Relaxed crystal structures

MgHgF4 (P21/c), relaxed in r2SCAN:
{"group": "P2_1/c", "cell": {"a": 5.389, "b": 5.161, "c": 5.421, "beta": 94.96}, "sites": [["Mg", "2a", 0, 0, 0], ["Hg", "2d", 0.5, 0, 0.5], ["F", "4e", 0.1341, 0.207, 0.7252], ["F", "4e", 0.3249, 0.6574, 0.5935]]}
